Relaxed point defects in SbAs2Se8W4 (P-1)

Each is one defect in a periodic cell, named by the atoms that it adds and removes. Nearby atoms may have rearranged, and its site needn't be the most stable one. Unless it was free, the lattice is the bulk crystal's, which may come from another functional.

One interstitial As atom (As13Sb6Se48W24, charge -1), relaxed in r2SCAN+rVV10:
91
Lattice="9.8619 -5.704 -0.3543 9.8617 5.7013 -0.427 5.2601 -1.0778 18.2054" pbc="T T T"
As 5.234 2.452 -0.086
As 11.934 -1.844 -0.043
Sb 15.01 0.022 -0.011
As 8.916 -3.609 0.248
Sb 8.232 0.195 0.337
As 11.996 2.22 0.316
As 8.64 3.718 0.294
Sb 1.969 0.261 0.393
As 5.939 -2.546 1.008
As 5.423 -0.202 1.327
Se 16.429 -1.098 3.642
Se 14.777 1.758 3.693
Se 13.14 -1.092 3.768
Se 11.49 1.755 3.832
Se 11.492 -3.94 3.853
Se 9.852 -1.094 3.903
Se 9.855 4.613 3.861
Se 8.2 -3.945 3.988
Se 8.203 1.761 3.951
Se 6.575 -1.096 4.067
Se 4.917 1.762 4.084
Se 3.283 -1.092 4.158
W 18.136 -0.133 5.239
W 16.49 -2.985 5.328
W 14.848 -0.136 5.369
W 13.201 2.721 5.422
W 11.565 -5.835 5.533
W 13.203 -2.981 5.454
W 11.563 -0.137 5.504
W 9.914 2.722 5.548
W 9.912 -2.986 5.584
W 8.283 -0.126 5.641
W 6.628 -2.994 5.725
W 4.981 -0.128 5.766
Se 19.849 -1.07 6.844
Se 16.559 -1.071 6.977
Se 14.908 1.776 7.029
Se 14.91 -3.921 7.066
Se 13.273 -1.072 7.11
Se 11.626 -3.924 7.188
Se 9.986 -1.075 7.242
Se 11.623 1.78 7.157
Se 8.341 -3.927 7.327
Se 8.34 1.786 7.29
Se 6.696 -1.07 7.373
Se 3.406 -1.07 7.502
Se 21.62 -0.071 9.986
Se 18.334 -0.078 10.119
Se 16.696 -2.922 10.212
Se 16.703 2.778 10.165
Se 13.415 -2.928 10.33
Se 15.054 -0.072 10.251
Se 13.412 2.776 10.289
Se 11.761 -0.082 10.375
Se 10.124 2.777 10.429
Se 10.118 -2.924 10.462
Se 8.473 -0.063 10.514
Se 5.187 -0.073 10.641
W 20.043 -1.01 11.725
W 18.409 1.831 11.774
W 15.118 -3.866 11.946
W 16.761 -1.008 11.865
W 15.122 1.846 11.901
W 13.466 4.687 11.944
W 13.471 -1.017 11.981
W 11.843 1.831 12.026
W 11.833 -3.857 12.065
W 10.179 -1.012 12.117
W 6.898 -1.011 12.246
W 8.545 1.848 12.172
Se 21.75 -0.043 13.313
Se 20.14 -2.907 13.393
Se 16.823 -2.898 13.548
Se 18.47 -0.054 13.468
Se 16.838 2.799 13.5
Se 15.171 -5.77 13.616
Se 15.172 -0.043 13.575
Se 13.544 2.799 13.63
Se 13.543 -2.902 13.671
Se 11.891 -0.063 13.711
Se 10.255 -2.906 13.798
Se 8.601 -0.043 13.844
As 18.998 -2.661 16.499
Sb 22.776 -0.993 16.727
As 15.983 -4.57 16.775
Sb 16.17 -0.734 16.922
As 12.679 1.145 16.944
Sb 9.642 -1.02 17.137
As 15.942 2.651 17.066
As 19.334 1.303 17.17
As 12.689 -3.173 17.275

One interstitial Se atom (As12Sb6Se49W24, charge +2), loosely relaxed in r2SCAN+rVV10:
91
Lattice="9.8619 -5.704 -0.3543 9.8617 5.7013 -0.427 5.2601 -1.0778 18.2054" pbc="T T T"
Sb 15.243 0.035 0.145
As 12.203 2.054 0.194
As 12.164 -2.04 0.286
As 8.915 -3.652 0.385
Sb 8.682 0.037 0.429
As 5.616 2.069 0.446
As 8.872 3.66 0.393
As 5.579 -2.045 0.561
Sb 2.104 0.048 0.679
Se 16.404 -1.103 3.595
Se 14.715 1.818 3.633
Se 13.231 -0.985 3.681
Se 11.447 1.957 3.656
Se 8.013 -3.997 3.834
Se 11.46 -4.042 3.755
Se 9.7 -0.993 3.81
Se 9.793 4.668 3.818
Se 5.021 1.704 3.918
Se 8.202 1.821 3.892
Se 6.531 -1.088 3.985
Se 3.283 -1.048 4.115
W 18.056 -0.097 5.2
W 16.476 -3 5.281
W 14.879 -0.06 5.318
W 13.511 -3.149 5.395
Se 11.523 -2 5.439
W 11.525 0.298 5.449
W 13.14 2.786 5.374
W 11.535 -5.861 5.487
W 9.54 -3.149 5.547
W 9.909 2.793 5.502
W 8.19 -0.059 5.582
W 6.571 -2.992 5.671
W 5.003 -0.095 5.72
Se 19.79 -1.019 6.811
Se 16.529 -1.075 6.942
Se 18.03 1.733 6.971
Se 14.849 1.834 6.992
Se 15.021 -3.969 7.133
Se 13.351 -0.972 7.079
Se 11.596 -4.012 7.176
Se 9.843 -0.973 7.222
Se 11.594 1.968 7.228
Se 6.667 -1.068 7.332
Se 8.337 1.834 7.25
Se 3.404 -1.023 7.463
Se 21.596 -0.049 9.976
Se 18.306 -0.055 10.11
Se 16.67 -2.901 10.194
Se 15.022 -0.047 10.236
Se 16.668 2.803 10.157
Se 13.384 -2.901 10.317
Se 13.382 2.804 10.288
Se 10.092 -2.901 10.448
Se 11.732 -0.051 10.364
Se 10.094 2.805 10.417
Se 8.447 -0.046 10.497
Se 5.159 -0.054 10.632
W 20.019 -0.987 11.713
W 16.728 -0.99 11.846
W 18.379 1.859 11.76
W 15.092 -3.843 11.927
W 15.091 1.865 11.891
W 13.441 4.714 11.941
W 13.443 -0.987 11.97
W 11.805 1.86 12.019
W 11.805 -3.837 12.054
W 10.154 -0.989 12.102
W 6.87 -0.987 12.234
W 8.517 1.866 12.151
Se 21.724 -0.022 13.308
Se 20.095 -2.879 13.387
Se 18.436 -0.034 13.441
Se 16.801 -2.883 13.526
Se 16.806 2.823 13.483
Se 15.15 -5.737 13.609
Se 13.518 -2.878 13.647
Se 15.148 -0.024 13.567
Se 13.513 2.821 13.619
Se 11.862 -0.034 13.698
Se 10.227 -2.881 13.782
Se 8.577 -0.023 13.828
Sb 22.928 -1.094 16.799
As 19.456 0.992 16.906
As 19.405 -3.097 16.975
As 16.162 -4.714 17.087
Sb 16.345 -1.093 17.052
As 16.125 2.607 17.097
As 12.887 0.981 17.181
As 12.842 -3.104 17.279
Sb 9.776 -1.097 17.312

One interstitial Se atom (As12Sb6Se49W24, charge -2), loosely relaxed in r2SCAN+rVV10:
91
Lattice="9.8619 -5.704 -0.3543 9.8617 5.7013 -0.427 5.2601 -1.0778 18.2054" pbc="T T T"
Sb 15.284 0.026 0.09
As 12.218 1.985 0.056
As 12.132 -2.017 0.198
As 8.994 -3.645 0.336
Sb 8.689 -0.023 0.379
As 9.031 3.587 0.359
As 5.487 -2.003 0.522
As 5.524 1.953 0.577
Se 1.38 -0.149 1.5
Se 16.407 -1.052 3.649
Se 14.754 1.811 3.689
Se 13.118 -1.044 3.774
Se 11.469 1.811 3.822
Se 11.475 -3.888 3.865
Se 9.836 -1.053 3.909
Se 8.182 1.811 3.948
Se 9.833 4.668 3.878
Se 8.185 -3.9 3.994
Se 6.543 -1.037 4.035
Se 4.884 1.808 4.102
Se 3.259 -1.042 4.169
W 16.467 -2.939 5.333
W 18.112 -0.088 5.253
W 14.825 -0.083 5.372
W 13.181 2.769 5.424
W 11.545 -5.782 5.546
W 13.176 -2.927 5.471
W 11.541 -0.084 5.506
W 9.896 -2.938 5.597
W 8.254 -0.081 5.631
W 9.891 2.77 5.552
W 6.604 -2.933 5.716
W 4.963 -0.087 5.774
Se 19.825 -1.024 6.856
Se 16.531 -1.026 6.987
Se 14.891 1.828 7.028
Se 14.889 -3.876 7.074
Se 13.25 -1.015 7.119
Se 11.603 -3.873 7.209
Se 9.96 -1.021 7.244
Se 11.6 1.83 7.16
Se 8.311 -3.874 7.329
Se 8.317 1.827 7.291
Se 6.678 -1.023 7.373
Se 3.387 -1.025 7.512
Se 21.602 -0.042 10.025
Se 18.316 -0.048 10.148
Se 16.674 -2.9 10.228
Se 16.68 2.806 10.196
Se 15.024 -0.042 10.273
Se 13.385 2.809 10.327
Se 13.387 -2.898 10.361
Se 11.736 -0.046 10.405
Se 10.103 -2.894 10.497
Se 8.457 -0.041 10.54
Se 10.105 2.813 10.454
Se 5.159 -0.044 10.674
W 20.025 -0.982 11.761
W 18.388 1.861 11.804
W 16.732 -0.987 11.88
W 15.097 1.87 11.928
W 15.098 -3.835 11.971
W 13.446 -0.983 12.01
W 13.443 4.717 11.988
W 11.813 -3.831 12.106
W 11.81 1.864 12.063
W 10.164 -0.981 12.152
W 8.53 1.876 12.19
W 6.875 -0.979 12.271
Se 20.103 -2.874 13.438
Se 21.73 -0.02 13.366
Se 18.435 -0.034 13.487
Se 16.813 2.83 13.522
Se 16.813 -2.875 13.566
Se 15.151 -0.02 13.602
Se 15.156 -5.73 13.652
Se 13.529 -2.87 13.701
Se 11.872 -0.028 13.748
Se 13.52 2.819 13.67
Se 10.234 -2.875 13.837
Se 8.579 -0.014 13.873
As 15.812 1.902 16.743
As 15.898 -4.199 16.798
Sb 23.025 -1.151 16.817
As 19.484 0.964 16.844
Sb 16.332 -1.105 16.915
As 19.434 -3.171 17.023
Sb 10.044 -1.054 17.131
Sb 7.08 -1.13 17.245
As 12.781 -3.117 17.288
As 12.78 0.905 17.289

One interstitial Se atom (As12Sb6Se49W24, charge +1, atomic moments summing to 0.7 μB), loosely relaxed in r2SCAN+rVV10:
91
Lattice="9.8619 -5.704 -0.3543 9.8617 5.7013 -0.427 5.2601 -1.0778 18.2054" pbc="T T T"
Sb 15.288 0.048 0.184
As 12.22 2.052 0.189
As 12.176 -2.039 0.311
As 8.961 -3.64 0.416
Sb 8.676 0.083 0.369
As 5.641 2.066 0.428
As 8.894 3.645 0.364
As 5.604 -2.03 0.565
Sb 2.13 0.018 0.643
Se 13.33 -0.793 3.497
Se 16.418 -1.107 3.608
Se 14.73 1.862 3.642
Se 11.433 2.002 3.648
Se 11.441 -4.206 3.682
Se 9.572 -0.914 3.716
Se 7.994 -4.007 3.834
Se 9.768 4.644 3.837
Se 5.028 1.686 3.912
Se 8.178 1.844 3.907
Se 6.503 -1.087 4.004
Se 3.292 -1.066 4.133
Se 11.53 -2.009 4.936
W 18.058 -0.093 5.215
W 16.45 -2.997 5.295
W 14.887 -0.038 5.295
W 13.486 -3.177 5.359
W 11.516 0.275 5.369
W 13.139 2.778 5.385
W 11.525 -5.897 5.498
W 9.569 -3.139 5.495
W 9.893 2.782 5.516
W 8.165 -0.047 5.58
W 6.585 -2.979 5.687
W 4.989 -0.097 5.742
Se 19.786 -1.029 6.83
Se 16.504 -1.06 6.947
Se 13.276 -1.015 6.938
Se 14.858 1.821 6.998
Se 11.579 -3.951 7.073
Se 14.966 -3.947 7.142
Se 9.908 -1.014 7.092
Se 11.587 1.897 7.207
Se 8.316 1.823 7.263
Se 8.224 -3.936 7.385
Se 6.677 -1.058 7.35
Se 3.391 -1.034 7.485
Se 21.591 -0.051 10.01
Se 18.301 -0.058 10.145
Se 16.664 -2.903 10.23
Se 16.664 2.799 10.191
Se 15.016 -0.05 10.271
Se 13.376 2.799 10.323
Se 13.377 -2.902 10.352
Se 11.727 -0.057 10.399
Se 10.09 -2.903 10.482
Se 8.443 -0.049 10.53
Se 10.091 2.8 10.452
Se 5.153 -0.056 10.667
W 20.014 -0.99 11.749
W 18.376 1.856 11.794
W 16.722 -0.992 11.883
W 15.087 1.862 11.927
W 15.086 -3.846 11.962
W 13.438 -0.99 12.007
W 13.435 4.711 11.976
W 11.8 -3.84 12.09
W 10.149 -0.993 12.139
W 11.8 1.855 12.057
W 8.513 1.862 12.187
W 6.866 -0.988 12.269
Se 21.718 -0.025 13.344
Se 20.09 -2.882 13.423
Se 18.432 -0.037 13.477
Se 16.804 2.822 13.515
Se 15.145 -5.74 13.643
Se 16.796 -2.886 13.561
Se 15.142 -0.026 13.605
Se 13.514 -2.881 13.683
Se 11.856 -0.039 13.735
Se 13.508 2.819 13.656
Se 10.222 -2.885 13.819
Se 8.57 -0.025 13.865
Sb 22.964 -1.065 16.82
As 19.493 0.983 16.924
As 19.422 -3.068 17.007
Sb 16.377 -1.101 17.046
As 16.189 -4.708 17.091
As 12.881 1.021 17.116
As 16.142 2.584 17.062
As 12.867 -3.127 17.283
Sb 9.808 -1.102 17.29

One interstitial Se atom (As12Sb6Se49W24, charge -1, atomic moments summing to 0.5 μB), loosely relaxed in r2SCAN+rVV10:
91
Lattice="9.8619 -5.704 -0.3543 9.8617 5.7013 -0.427 5.2601 -1.0778 18.2054" pbc="T T T"
Sb 15.279 0.023 0.113
As 12.198 2.02 0.055
As 12.136 -2.063 0.192
As 8.982 -3.656 0.333
Sb 8.665 -0.014 0.415
As 9.01 3.599 0.356
As 5.473 -2.024 0.51
As 5.5 1.979 0.548
Se 1.365 -0.147 1.559
Se 16.412 -1.051 3.658
Se 14.757 1.811 3.697
Se 13.12 -1.043 3.784
Se 11.47 1.811 3.831
Se 11.477 -3.887 3.881
Se 9.838 -1.053 3.919
Se 9.832 4.666 3.895
Se 8.187 -3.9 4.001
Se 6.545 -1.038 4.043
Se 8.184 1.812 3.959
Se 4.888 1.808 4.11
Se 3.263 -1.043 4.183
W 16.47 -2.938 5.34
W 18.112 -0.086 5.262
W 14.83 -0.083 5.379
W 13.183 2.768 5.432
W 13.18 -2.929 5.479
W 11.542 -0.082 5.513
W 11.547 -5.782 5.556
W 9.896 -2.937 5.605
W 8.256 -0.082 5.638
W 9.894 2.768 5.562
W 6.607 -2.933 5.722
W 4.967 -0.087 5.782
Se 19.826 -1.024 6.865
Se 16.533 -1.026 6.993
Se 14.894 1.828 7.034
Se 14.893 -3.876 7.081
Se 13.252 -1.014 7.123
Se 11.605 -3.872 7.217
Se 11.604 1.829 7.168
Se 8.313 -3.872 7.337
Se 9.963 -1.021 7.251
Se 8.319 1.826 7.298
Se 6.681 -1.024 7.38
Se 3.391 -1.025 7.519
Se 21.604 -0.042 10.016
Se 18.316 -0.047 10.138
Se 16.674 -2.9 10.221
Se 16.68 2.807 10.186
Se 15.026 -0.041 10.264
Se 13.387 2.809 10.318
Se 13.39 -2.899 10.354
Se 11.736 -0.047 10.399
Se 10.106 2.811 10.446
Se 10.103 -2.895 10.489
Se 8.457 -0.042 10.533
Se 5.162 -0.045 10.665
W 20.026 -0.982 11.749
W 18.388 1.863 11.794
W 16.734 -0.986 11.871
W 15.098 1.871 11.92
W 15.1 -3.837 11.964
W 13.448 -0.985 12.001
W 13.447 4.716 11.979
W 11.815 -3.832 12.097
W 10.164 -0.984 12.144
W 11.814 1.864 12.053
W 8.528 1.874 12.182
W 6.876 -0.98 12.265
Se 20.104 -2.874 13.422
Se 21.731 -0.02 13.351
Se 18.437 -0.034 13.474
Se 16.815 2.829 13.511
Se 15.156 -5.732 13.643
Se 16.814 -2.873 13.554
Se 15.152 -0.02 13.591
Se 13.529 -2.87 13.69
Se 11.875 -0.027 13.735
Se 13.522 2.82 13.658
Se 10.234 -2.878 13.824
Se 8.58 -0.014 13.864
As 15.838 1.974 16.725
As 15.918 -4.249 16.776
Sb 23.002 -1.149 16.809
As 19.48 0.938 16.829
Sb 16.284 -1.123 16.944
As 19.431 -3.142 16.989
Sb 10.056 -1.064 17.097
As 12.775 -3.117 17.286
Sb 7.12 -1.127 17.339
As 12.764 0.91 17.279

W in place of one Sb atom (As12Sb5Se48W25, charge +1), loosely relaxed in r2SCAN+rVV10:
90
Lattice="9.8619 -5.704 -0.3543 9.8617 5.7013 -0.427 5.2601 -1.0778 18.2054" pbc="T T T"
Sb 15.14 0.477 0.004
As 12.22 -1.979 0.187
As 10.96 4.572 0.211
As 9.01 -3.565 0.267
As 12.253 2.39 0.371
Sb 8.725 0.326 0.507
Sb 4.178 0.495 0.541
As 8.522 4.018 0.521
As 5.846 2.632 0.602
W 11.627 -4.624 0.747
As 5.551 -1.902 0.671
Se 11.493 -4.121 3.529
Se 16.403 -1.204 3.478
Se 14.753 1.651 3.534
Se 13.139 -1.181 3.573
Se 9.834 -1.196 3.697
Se 11.463 1.646 3.661
Se 9.826 4.471 3.708
Se 8.156 -4.081 3.779
Se 8.186 1.667 3.801
Se 6.561 -1.193 3.859
Se 4.936 1.637 3.904
Se 3.272 -1.242 3.982
W 18.116 -0.249 5.063
W 13.187 -3.105 5.211
W 16.472 -3.091 5.165
W 14.832 -0.244 5.201
W 11.551 -5.966 5.325
W 9.9 -3.117 5.324
W 11.545 -0.259 5.309
W 13.181 2.598 5.258
W 9.896 2.602 5.397
W 6.614 -3.093 5.53
W 8.264 -0.242 5.451
W 4.968 -0.251 5.581
Se 19.84 -1.172 6.674
Se 16.542 -1.175 6.819
Se 11.606 -4.036 6.937
Se 14.868 -4.032 6.873
Se 13.247 -1.213 6.911
Se 14.905 1.67 6.86
Se 13.246 4.522 6.897
Se 9.972 -1.225 7.027
Se 11.607 1.641 6.994
Se 8.345 -4.022 7.115
Se 8.317 1.66 7.131
Se 6.685 -1.182 7.192
Se 21.595 -0.083 10.002
Se 18.303 -0.083 10.138
Se 16.667 -2.939 10.227
Se 16.671 2.765 10.195
Se 15.021 -0.085 10.272
Se 13.382 2.764 10.314
Se 13.385 -2.939 10.353
Se 11.734 -0.092 10.398
Se 10.092 2.759 10.442
Se 10.087 -2.937 10.485
Se 8.443 -0.087 10.536
Se 5.164 -0.088 10.666
W 20.014 -1.027 11.737
W 18.378 1.824 11.807
W 16.73 -1.023 11.881
W 15.092 1.829 11.93
W 15.092 -3.879 11.968
W 13.444 -1.027 12.011
W 13.44 4.678 11.97
W 11.802 -3.87 12.088
W 10.155 -1.023 12.14
W 11.806 1.822 12.052
W 8.516 1.825 12.19
W 6.873 -1.027 12.282
Se 21.714 -0.059 13.328
Se 20.094 -2.916 13.415
Se 18.443 -0.073 13.477
Se 16.799 2.784 13.54
Se 15.146 -5.774 13.644
Se 16.804 -2.911 13.561
Se 15.149 -0.062 13.607
Se 13.514 -2.917 13.69
Se 11.864 -0.069 13.736
Se 13.51 2.789 13.65
Se 10.229 -2.908 13.821
Se 8.584 -0.063 13.88
Sb 22.848 -0.87 16.669
As 19.277 1.489 16.828
As 16.184 -4.508 16.853
As 19.499 -2.87 16.97
Sb 16.395 -0.782 17.167
As 12.94 1.191 17.153
As 12.862 -2.821 17.405

W in place of one Sb atom (As12Sb5Se48W25, charge -1), loosely relaxed in r2SCAN+rVV10:
90
Lattice="9.8619 -5.704 -0.3543 9.8617 5.7013 -0.427 5.2601 -1.0778 18.2054" pbc="T T T"
As 12.549 -2.504 -0.229
W 1.887 0.761 0.073
As 12.505 2.009 0.103
Sb 15.372 0.013 0.228
Sb 9.169 -0.12 0.437
As 8.991 3.447 0.455
As 6.077 1.938 0.646
As 5.874 -2.192 0.663
As 9.482 -4.282 0.929
Se 16.302 -1.046 3.582
Se 14.648 1.826 3.62
Se 13.009 -1.033 3.698
Se 11.356 1.82 3.747
Se 11.372 -3.878 3.798
Se 9.723 4.678 3.797
Se 8.058 -3.872 3.935
Se 9.725 -1.052 3.857
Se 8.079 1.815 3.882
Se 6.438 -1.024 3.975
Se 4.781 1.821 4.014
Se 3.146 -1.031 4.085
W 18.005 -0.067 5.172
W 16.363 -2.935 5.259
W 14.718 -0.07 5.297
W 13.068 2.78 5.346
W 13.077 -2.918 5.396
W 11.435 -0.071 5.432
W 11.435 -5.774 5.468
W 9.781 -2.936 5.531
W 9.782 2.78 5.48
W 8.148 -0.069 5.572
W 6.49 -2.919 5.66
W 4.852 -0.069 5.694
Se 19.715 -1.009 6.778
Se 16.428 -1.015 6.907
Se 14.784 -3.864 6.999
Se 13.145 -1.003 7.042
Se 14.774 1.838 6.96
Se 11.5 -3.866 7.132
Se 11.493 1.841 7.085
Se 9.859 -1.014 7.176
Se 8.213 1.842 7.225
Se 8.2 -3.865 7.268
Se 6.564 -1.003 7.307
Se 3.277 -1.013 7.43
Se 21.538 -0.027 9.964
Se 18.255 -0.025 10.089
Se 16.614 2.819 10.146
Se 16.608 -2.884 10.172
Se 14.959 -0.027 10.226
Se 13.324 -2.882 10.318
Se 13.321 2.814 10.271
Se 10.039 -2.884 10.446
Se 11.68 -0.035 10.358
Se 10.042 2.821 10.399
Se 8.392 -0.034 10.481
Se 5.104 -0.033 10.621
W 19.96 -0.966 11.699
W 16.677 -0.963 11.82
W 18.322 1.88 11.757
W 15.037 -3.821 11.923
W 15.034 1.885 11.885
W 13.375 4.723 11.922
W 13.388 -0.97 11.972
W 11.748 1.876 12.014
W 11.748 -3.823 12.058
W 10.101 -0.969 12.094
W 8.46 1.879 12.131
W 6.822 -0.972 12.227
Se 21.668 -0.015 13.307
Se 20.028 -2.859 13.372
Se 18.381 -0.015 13.432
Se 16.756 -2.849 13.493
Se 16.747 2.841 13.489
Se 15.089 -5.73 13.581
Se 15.103 -0.008 13.561
Se 13.454 2.839 13.615
Se 13.462 -2.862 13.658
Se 11.804 -0.014 13.699
Se 10.17 -2.857 13.784
Se 8.527 -0.003 13.827
As 16.266 -4.676 16.176
Sb 16.7 -1.213 16.909
As 19.774 0.978 16.868
As 20.05 -3.284 16.992
Sb 23.168 -1.134 17.044
As 13.183 0.691 17.182
As 13.506 -3.607 17.693
Sb 9.818 -1.072 17.735
As 16.445 3.038 17.724

W in place of one Sb atom (As12Sb5Se48W25, charge -2, atomic moments summing to 0.8 μB), loosely relaxed in r2SCAN+rVV10:
90
Lattice="9.8619 -5.704 -0.3543 9.8617 5.7013 -0.427 5.2601 -1.0778 18.2054" pbc="T T T"
As 12.47 2.037 -0.073
W 1.827 0.688 0.019
As 12.531 -2.566 0.085
Sb 15.397 -0.039 0.236
As 9.133 3.398 0.306
Sb 9.194 -0.114 0.381
As 5.893 -2.27 0.634
As 6.089 1.888 0.676
As 9.522 -4.452 0.937
Se 16.309 -1.042 3.55
Se 14.654 1.832 3.584
Se 13.017 -1.024 3.667
Se 11.365 1.826 3.713
Se 11.377 -3.868 3.766
Se 9.733 -1.042 3.824
Se 8.089 1.824 3.845
Se 9.731 4.679 3.763
Se 8.067 -3.864 3.899
Se 6.444 -1.02 3.939
Se 4.786 1.83 3.982
Se 3.151 -1.025 4.051
W 18.013 -0.061 5.138
W 16.373 -2.93 5.229
W 14.725 -0.061 5.267
W 13.075 2.785 5.316
W 11.44 -5.766 5.437
W 13.083 -2.908 5.367
W 11.441 -0.064 5.404
W 9.787 -2.927 5.501
W 8.155 -0.06 5.539
W 9.79 2.784 5.451
W 6.496 -2.915 5.628
W 4.857 -0.062 5.661
Se 19.721 -1.002 6.748
Se 16.436 -1.008 6.876
Se 14.781 1.846 6.931
Se 14.791 -3.858 6.969
Se 13.153 -0.995 7.015
Se 11.506 -3.859 7.103
Se 9.863 -1.006 7.147
Se 11.5 1.848 7.058
Se 8.205 -3.859 7.237
Se 8.219 1.847 7.197
Se 6.57 -0.997 7.274
Se 3.284 -1.006 7.398
Se 21.532 -0.012 10.01
Se 18.248 -0.012 10.129
Se 16.6 -2.865 10.211
Se 16.604 2.836 10.183
Se 14.95 -0.008 10.269
Se 13.314 2.834 10.318
Se 13.315 -2.862 10.362
Se 11.673 -0.015 10.401
Se 10.035 2.84 10.444
Se 10.032 -2.867 10.483
Se 8.382 -0.014 10.522
Se 5.093 -0.015 10.664
W 19.953 -0.949 11.746
W 18.314 1.897 11.792
W 16.668 -0.946 11.862
W 15.029 1.902 11.929
W 15.03 -3.802 11.964
W 13.38 -0.949 12.017
W 13.371 4.743 11.971
W 11.739 -3.804 12.101
W 10.09 -0.951 12.133
W 11.74 1.895 12.061
W 8.45 1.899 12.174
W 6.812 -0.954 12.266
Se 20.019 -2.842 13.423
Se 21.661 0.005 13.354
Se 16.745 -2.832 13.537
Se 18.37 0.005 13.476
Se 16.744 2.859 13.524
Se 15.087 -5.705 13.635
Se 15.098 0.009 13.613
Se 13.453 -2.844 13.702
Se 11.791 0.001 13.742
Se 13.449 2.856 13.665
Se 10.159 -2.838 13.826
Se 8.516 0.014 13.87
As 16.261 -4.569 16.277
As 19.825 0.885 16.831
Sb 16.769 -1.241 16.925
Sb 23.155 -1.192 17.006
As 19.933 -3.365 17.104
As 16.365 2.958 17.104
As 13.138 0.662 17.154
As 13.575 -3.697 17.744
Sb 9.79 -1.127 17.848

W in place of one As atom (As11Sb6Se48W25, charge +1), loosely relaxed in r2SCAN+rVV10:
90
Lattice="9.8619 -5.704 -0.3543 9.8617 5.7013 -0.427 5.2601 -1.0778 18.2054" pbc="T T T"
Sb 17.791 0.148 -0.503
As 7.93 -2.163 -0.121
W 9.749 -3.726 0.097
As 11.789 -2.051 0.079
As 12.221 2.052 0.177
Sb 15.01 -0.06 0.268
Sb 1.887 0.009 0.47
Sb 8.653 0.314 0.527
As 5.449 2.034 0.456
As 8.81 3.409 0.454
As 5.573 -2.155 0.726
Se 16.406 -1.048 3.521
Se 13.108 -1.036 3.642
Se 14.752 1.817 3.56
Se 11.462 -3.883 3.736
Se 11.453 1.813 3.7
Se 9.831 4.67 3.737
Se 8.187 -3.883 3.849
Se 9.829 -1.036 3.784
Se 8.169 1.821 3.844
Se 6.547 -1.018 3.91
Se 3.253 -1.036 4.03
Se 4.884 1.816 3.969
W 18.113 -0.073 5.108
W 16.457 -2.93 5.211
W 14.822 -0.076 5.235
W 13.173 -2.924 5.332
W 13.172 2.775 5.284
W 11.537 -5.779 5.408
W 11.535 -0.075 5.376
W 9.885 2.78 5.425
W 9.887 -2.927 5.462
W 8.252 -0.071 5.513
W 6.605 -2.923 5.576
W 4.958 -0.076 5.636
Se 19.819 -1.01 6.722
Se 14.878 -3.87 6.945
Se 16.532 -1.009 6.851
Se 14.888 1.838 6.889
Se 13.25 -1.01 6.983
Se 11.599 1.839 7.031
Se 11.597 -3.868 7.069
Se 9.961 -1.015 7.119
Se 8.306 -3.865 7.193
Se 6.67 -1.017 7.243
Se 8.312 1.84 7.172
Se 3.381 -1.019 7.372
Se 21.589 -0.059 10.021
Se 16.665 -2.908 10.242
Se 18.308 -0.059 10.153
Se 16.67 2.796 10.198
Se 15.018 -0.051 10.281
Se 13.374 2.792 10.325
Se 13.382 -2.912 10.367
Se 11.733 -0.058 10.407
Se 10.093 -2.914 10.494
Se 8.446 -0.049 10.54
Se 10.092 2.796 10.467
Se 5.156 -0.055 10.679
W 20.018 -0.994 11.768
W 18.378 1.851 11.81
W 16.728 -0.99 11.89
W 15.087 1.865 11.937
W 15.088 -3.844 11.984
W 13.439 -0.999 12.018
W 13.429 4.7 11.982
W 11.806 -3.851 12.108
W 10.155 -0.999 12.144
W 11.804 1.85 12.072
W 8.516 1.858 12.207
W 6.875 -0.994 12.281
Se 20.094 -2.889 13.442
Se 21.726 -0.037 13.368
Se 18.434 -0.039 13.493
Se 16.805 2.818 13.532
Se 15.14 -5.754 13.639
Se 16.799 -2.874 13.573
Se 15.141 -0.025 13.603
Se 13.509 -2.884 13.712
Se 11.858 -0.048 13.743
Se 13.508 2.816 13.672
Se 10.229 -2.89 13.828
Se 8.587 -0.038 13.874
As 16.36 -4.844 16.356
As 19.506 0.952 16.917
As 19.208 -3.162 16.97
Sb 16.216 -0.928 16.999
As 12.67 0.989 17.12
As 15.989 2.47 17.064
Sb 9.778 -1.246 17.371
